Relaxed crystal structures

YMo5 (F-43m), relaxed in r2SCAN:
{"group": "F-43m", "cell": {"a": 7.546}, "sites": [["Y", "4a", 0, 0, 0], ["Mo", "4c", 0.25, 0.25, 0.25], ["Mo", "16e", 0.6245, 0.6245, 0.6245]]}

YMo5 (P6/mmm), relaxed in r2SCAN:
{"group": "P6/mmm", "cell": {"a": 5.488, "c": 4.323}, "sites": [["Y", "1a", 0, 0, 0], ["Mo", "2c", "1/3", "2/3", 0], ["Mo", "3g", 0.5, 0, 0.5]]}

YMo5 (P4/mmm), relaxed in r2SCAN:
{"group": "P4/mmm", "cell": {"a": 3.189, "c": 10.264}, "sites": [["Y", "1d", 0.5, 0.5, 0.5], ["Mo", "1a", 0, 0, 0], ["Mo", "2h", 0.5, 0.5, 0.1549], ["Mo", "2g", 0, 0, 0.2967]]}

YMo5 (P4/mmm), relaxed in r2SCAN:
{"group": "P4/mmm", "cell": {"a": 3.17, "c": 139.48}, "sites": [["Mo", "1a", 0, 0, 0], ["Mo", "2h", 0.5, 0.5, 0.0113], ["Mo", "2g", 0, 0, 0.0225], ["Mo", "2h", 0.5, 0.5, 0.0338], ["Mo", "2g", 0, 0, 0.045], ["Mo", "2h", 0.5, 0.5, 0.0563], ["Mo", "2g", 0, 0, 0.0675], ["Mo", "2h", 0.5, 0.5, 0.0788], ["Mo", "2g", 0, 0, 0.09], ["Mo", "2h", 0.5, 0.5, 0.1013], ["Mo", "2g", 0, 0, 0.1125], ["Mo", "2h", 0.5, 0.5, 0.1238], ["Mo", "2g", 0, 0, 0.1351], ["Mo", "2h", 0.5, 0.5, 0.1463], ["Mo", "2g", 0, 0, 0.1576], ["Mo", "2h", 0.5, 0.5, 0.1688], ["Mo", "2g", 0, 0, 0.1801], ["Mo", "2h", 0.5, 0.5, 0.1913], ["Mo", "2g", 0, 0, 0.2026], ["Mo", "2h", 0.5, 0.5, 0.2138], ["Mo", "2g", 0, 0, 0.2251], ["Mo", "2h", 0.5, 0.5, 0.2363], ["Mo", "2g", 0, 0, 0.2476], ["Mo", "2h", 0.5, 0.5, 0.2589], ["Mo", "2g", 0, 0, 0.27], ["Mo", "2h", 0.5, 0.5, 0.2814], ["Mo", "2g", 0, 0, 0.2925], ["Mo", "2h", 0.5, 0.5, 0.3039], ["Mo", "2g", 0, 0, 0.315], ["Mo", "2h", 0.5, 0.5, 0.3265], ["Mo", "2g", 0, 0, 0.3374], ["Mo", "2h", 0.5, 0.5, 0.3491], ["Mo", "2g", 0, 0, 0.3595], ["Y", "2h", 0.5, 0.5, 0.3744], ["Y", "2g", 0, 0, 0.3966], ["Y", "2h", 0.5, 0.5, 0.4173], ["Y", "2g", 0, 0, 0.4379], ["Y", "2h", 0.5, 0.5, 0.4586], ["Y", "2g", 0, 0, 0.4793], ["Y", "1d", 0.5, 0.5, 0.5]]}

YMo5 (Cmcm), relaxed in r2SCAN:
{"group": "Cmcm", "cell": {"a": 4.43, "b": 188.098, "c": 3.183}, "sites": [["Mo", "4c", 0, 0.0059, 0.25], ["Mo", "4c", 0.5, 0.0059, 0.75], ["Mo", "4c", 0, 0.0178, 0.75], ["Mo", "4c", 0.5, 0.0177, 0.25], ["Mo", "4c", 0, 0.0296, 0.25], ["Mo", "4c", 0.5, 0.0296, 0.75], ["Mo", "4c", 0, 0.0414, 0.75], ["Mo", "4c", 0.5, 0.0414, 0.25], ["Mo", "4c", 0, 0.0532, 0.25], ["Mo", "4c", 0.5, 0.0533, 0.75], ["Mo", "4c", 0, 0.0651, 0.75], ["Mo", "4c", 0.5, 0.0651, 0.25], ["Mo", "4c", 0, 0.0769, 0.25], ["Mo", "4c", 0.5, 0.0769, 0.75], ["Mo", "4c", 0, 0.0888, 0.75], ["Mo", "4c", 0.5, 0.0887, 0.25], ["Mo", "4c", 0, 0.1006, 0.25], ["Mo", "4c", 0.5, 0.1006, 0.75], ["Mo", "4c", 0, 0.1125, 0.75], ["Mo", "4c", 0.5, 0.1124, 0.25], ["Mo", "4c", 0, 0.1242, 0.25], ["Mo", "4c", 0.5, 0.1243, 0.75], ["Mo", "4c", 0, 0.1361, 0.75], ["Mo", "4c", 0.5, 0.136, 0.25], ["Mo", "4c", 0, 0.1479, 0.25], ["Mo", "4c", 0.5, 0.148, 0.75], ["Mo", "4c", 0, 0.1598, 0.75], ["Mo", "4c", 0.5, 0.1597, 0.25], ["Mo", "4c", 0, 0.1712, 0.25], ["Mo", "4c", 0.5, 0.1717, 0.75], ["Y", "4c", 0, 0.1845, 0.75], ["Y", "4c", 0.5, 0.1975, 0.25], ["Y", "4c", 0, 0.2092, 0.75], ["Y", "4c", 0.5, 0.221, 0.25], ["Y", "4c", 0, 0.2325, 0.75], ["Y", "4c", 0.5, 0.2442, 0.25]]}

YMo5 (P21/m), relaxed in r2SCAN:
{"group": "P2_1/m", "cell": {"a": 6.321, "b": 3.179, "c": 65.03, "beta": 89.74}, "sites": [["Mo", "2e", 0.1244, 0.25, 0.0121], ["Mo", "2e", 0.6244, 0.25, 0.0121], ["Mo", "2e", 0.3733, 0.75, 0.0362], ["Mo", "2e", 0.8733, 0.75, 0.0362], ["Mo", "2e", 0.1222, 0.25, 0.0604], ["Mo", "2e", 0.6222, 0.25, 0.0604], ["Mo", "2e", 0.3711, 0.75, 0.0845], ["Mo", "2e", 0.871, 0.75, 0.0845], ["Mo", "2e", 0.1199, 0.25, 0.1086], ["Mo", "2e", 0.6199, 0.25, 0.1086], ["Mo", "2e", 0.3688, 0.75, 0.1328], ["Mo", "2e", 0.8688, 0.75, 0.1328], ["Mo", "2e", 0.1176, 0.25, 0.1569], ["Mo", "2e", 0.6176, 0.25, 0.1569], ["Mo", "2e", 0.3665, 0.75, 0.1811], ["Mo", "2e", 0.8665, 0.75, 0.1811], ["Mo", "2e", 0.1154, 0.25, 0.2051], ["Mo", "2e", 0.6154, 0.25, 0.2051], ["Mo", "2e", 0.3643, 0.75, 0.2295], ["Mo", "2e", 0.8643, 0.75, 0.2295], ["Mo", "2e", 0.1132, 0.25, 0.2533], ["Mo", "2e", 0.6131, 0.25, 0.2533], ["Mo", "2e", 0.362, 0.75, 0.2779], ["Mo", "2e", 0.862, 0.75, 0.2779], ["Mo", "2e", 0.1109, 0.25, 0.3014], ["Mo", "2e", 0.6109, 0.25, 0.3013], ["Mo", "2e", 0.3595, 0.75, 0.3264], ["Mo", "2e", 0.8599, 0.75, 0.3264], ["Mo", "2e", 0.1084, 0.25, 0.3488], ["Mo", "2e", 0.6087, 0.25, 0.3485], ["Y", "2e", 0.3569, 0.75, 0.3804], ["Y", "2e", 0.8559, 0.75, 0.3804], ["Y", "2e", 0.1011, 0.25, 0.4296], ["Y", "2e", 0.5997, 0.75, 0.4321], ["Y", "2e", 0.3989, 0.25, 0.4768], ["Y", "2e", 0.9031, 0.75, 0.4762]]}

YMo5 (P21/c), relaxed in r2SCAN:
{"group": "P2_1/a", "cell": {"a": 6.321, "b": 3.178, "c": 65.008, "beta": 90.26}, "sites": [["Mo", "4e", 0.1255, 0.25, 0.0121], ["Mo", "4e", 0.3766, 0.75, 0.0362], ["Mo", "4e", 0.1277, 0.25, 0.0604], ["Mo", "4e", 0.3788, 0.75, 0.0845], ["Mo", "4e", 0.1299, 0.25, 0.1087], ["Mo", "4e", 0.3811, 0.75, 0.1329], ["Mo", "4e", 0.1322, 0.25, 0.1569], ["Mo", "4e", 0.3833, 0.75, 0.1812], ["Mo", "4e", 0.1344, 0.25, 0.2052], ["Mo", "4e", 0.3855, 0.75, 0.2296], ["Mo", "4e", 0.1366, 0.25, 0.2534], ["Mo", "4e", 0.3878, 0.7499, 0.278], ["Mo", "4e", 0.1389, 0.2499, 0.3015], ["Mo", "4e", 0.3901, 0.7503, 0.3265], ["Mo", "4e", 0.1413, 0.2493, 0.3488], ["Y", "4e", 0.3933, 0.7524, 0.3806], ["Y", "4e", 0.6425, 0.4618, 0.4311], ["Y", "4e", 0.3498, 0.5138, 0.4768]]}

YMo5 (C2/m), relaxed in r2SCAN:
{"group": "C2/m", "cell": {"a": 13.357, "b": 3.177, "c": 61.975, "beta": 91.2}, "sites": [["Mo", "4i", 0.0851, 0, 0.0179], ["Mo", "4i", 0.4184, 0, 0.0179], ["Mo", "4i", 0.7517, 0, 0.0179], ["Mo", "4i", 0.2552, 0, 0.0537], ["Mo", "4i", 0.5886, 0, 0.0538], ["Mo", "4i", 0.9219, 0, 0.0538], ["Mo", "4i", 0.092, 0, 0.0896], ["Mo", "4i", 0.4254, 0, 0.0896], ["Mo", "4i", 0.7587, 0, 0.0896], ["Mo", "4i", 0.2622, 0, 0.1254], ["Mo", "4i", 0.5956, 0, 0.1254], ["Mo", "4i", 0.9289, 0, 0.1254], ["Mo", "4i", 0.0989, 0, 0.1612], ["Mo", "4i", 0.4323, 0, 0.1612], ["Mo", "4i", 0.7657, 0, 0.1613], ["Mo", "4i", 0.2691, 0, 0.197], ["Mo", "4i", 0.6025, 0, 0.1971], ["Mo", "4i", 0.9358, 0, 0.1971], ["Mo", "4i", 0.1059, 0, 0.2329], ["Mo", "4i", 0.4393, 0, 0.2329], ["Mo", "4i", 0.7727, 0, 0.2329], ["Mo", "4i", 0.2759, 0, 0.2687], ["Mo", "4i", 0.6097, 0, 0.2687], ["Mo", "4i", 0.9428, 0, 0.2688], ["Mo", "4i", 0.1125, 0, 0.3046], ["Mo", "4i", 0.4466, 0, 0.3044], ["Mo", "4i", 0.7798, 0, 0.3047], ["Mo", "4i", 0.2811, 0, 0.3397], ["Mo", "4i", 0.618, 0, 0.3401], ["Mo", "4i", 0.9502, 0, 0.3399], ["Y", "4i", 0.8112, 0, 0.3809], ["Y", "4i", 0.0785, 0, 0.3823], ["Y", "4i", 0.4371, 0, 0.4292], ["Y", "4i", 0.6968, 0, 0.4315], ["Y", "4i", 0.0596, 0, 0.475], ["Y", "4i", 0.32, 0, 0.4784]]}
